Relaxed structures: InAs0.75P0.25/In0.75Ga0.25As on In0.6875Ga0.3125As(001)

Each layer is strained to the substrate's lattice, and an alloy is one quasirandom cell.

Bulk InAs0.75P0.25, strained in its (001) plane (12 As, 16 In and 4 P atoms), relaxed in r2SCAN+rVV10:
32
Lattice="8.4146 0 0 0 8.4146 0 0 0 12.2589" pbc="T T T"
In 4.215 0 0.754
In 4.255 4.208 0.794
In 8.365 4.214 0.803
In 8.407 8.409 0.763
As 2.109 4.218 2.309
P 6.304 4.218 2.312
As 2.11 8.404 2.312
As 6.305 8.405 2.315
In 6.308 2.147 3.796
In 6.27 6.269 3.835
In 2.106 2.105 3.853
In 2.148 6.308 3.892
As 4.23 2.109 5.379
As 8.392 2.11 5.376
P 4.232 6.304 5.376
As 8.395 6.305 5.372
In 4.252 4.249 6.893
In 8.37 4.21 6.932
In 4.258 8.372 6.884
In 8.365 8.412 6.922
As 2.113 4.213 8.412
P 6.301 4.214 8.418
As 2.113 8.409 8.412
P 6.301 8.408 8.417
In 6.304 2.104 9.875
In 6.31 6.311 9.884
In 2.109 2.11 9.962
In 2.103 6.305 9.971
As 4.233 2.114 11.48
As 8.387 2.114 11.48
As 4.233 6.301 11.48
As 8.388 6.301 11.48

A superlattice of the two layers (42 As, 5 Ga, 43 In and 6 P atoms), relaxed in r2SCAN:
96
Lattice="8.4146 0 0 0 8.4146 0 0 0 36.4082" pbc="T T T"
In 4.239 4.213 0.843
In 0.011 8.395 0.762
In 4.197 8.408 0.788
In 8.381 4.227 0.859
P 6.303 4.225 2.337
As 2.101 8.399 2.347
As 6.315 8.398 2.312
As 2.111 4.222 2.368
In 6.312 2.139 3.802
In 2.103 2.099 3.887
In 2.15 6.314 3.936
In 6.274 6.277 3.855
As 4.237 2.106 5.393
As 8.385 2.108 5.395
P 4.24 6.307 5.401
As 8.392 6.307 5.398
In 8.364 -0.001 6.94
In 4.255 4.245 6.909
In 8.369 4.208 6.949
In 4.261 8.374 6.9
As 2.113 4.212 8.426
P 6.303 4.212 8.433
As 2.114 8.41 8.421
P 6.302 8.409 8.427
In 6.307 2.099 9.882
In 6.313 6.314 9.89
In 2.106 2.105 9.972
In 2.101 6.309 9.98
As 4.236 2.108 11.477
As 8.385 2.098 11.49
As 4.236 6.305 11.478
As 8.385 6.316 11.488
In 4.222 0 13.014
In 4.262 4.206 13.034
In 8.357 4.213 13.04
In 8.4 8.408 13.058
As 2.107 4.214 14.518
P 6.305 4.213 14.552
As 2.129 8.402 14.578
As 6.286 8.405 14.61
In 2.123 2.128 16.084
In 6.293 2.169 16.069
In 6.254 6.24 16.1
In 2.164 6.278 16.12
As 8.413 2.114 17.598
P 4.213 6.191 17.648
As 8.412 6.3 17.582
As 4.21 2.215 17.661
In 4.212 8.362 19.03
In 0.009 4.216 19.148
Ga 4.203 4.258 19.059
In 8.411 8.407 19.123
As 6.18 4.225 20.532
As 2.239 4.235 20.555
As 2.142 8.392 20.619
As 6.274 8.403 20.616
In 2.185 2.121 22.108
In 6.231 2.127 22.106
In 6.246 6.292 22.143
In 2.178 6.297 22.186
As 8.413 2.115 23.539
As 8.398 6.305 23.615
As 4.211 2.105 23.777
As 4.238 6.314 23.833
In 8.389 0.032 25.123
Ga 4.228 4.185 25.145
In 8.39 4.181 25.119
Ga 4.228 0.027 25.153
As 2.206 0.004 26.539
As 2.198 4.204 26.512
As 6.202 0.102 26.631
As 6.214 4.112 26.605
In 2.156 2.12 28.074
Ga 6.244 2.124 28.072
In 2.17 6.295 28.069
In 6.251 6.3 28.071
As 8.309 2.103 29.428
As 0.004 6.317 29.522
As 4.3 2.193 29.606
As 4.211 6.218 29.703
In 8.394 0.028 31.037
In 8.393 4.184 31.024
In 4.223 0.024 31.105
Ga 4.234 4.181 31.083
As 2.189 4.174 32.473
As 6.23 4.198 32.526
As 2.082 0.024 32.599
As 6.33 0.005 32.631
In 2.11 2.141 34.13
In 6.306 2.13 34.137
In 2.118 6.267 34.069
In 6.299 6.281 34.118
As 0.012 6.271 35.636
As 0.002 2.142 35.684
As 4.207 2.121 35.686
As 4.196 6.292 35.661
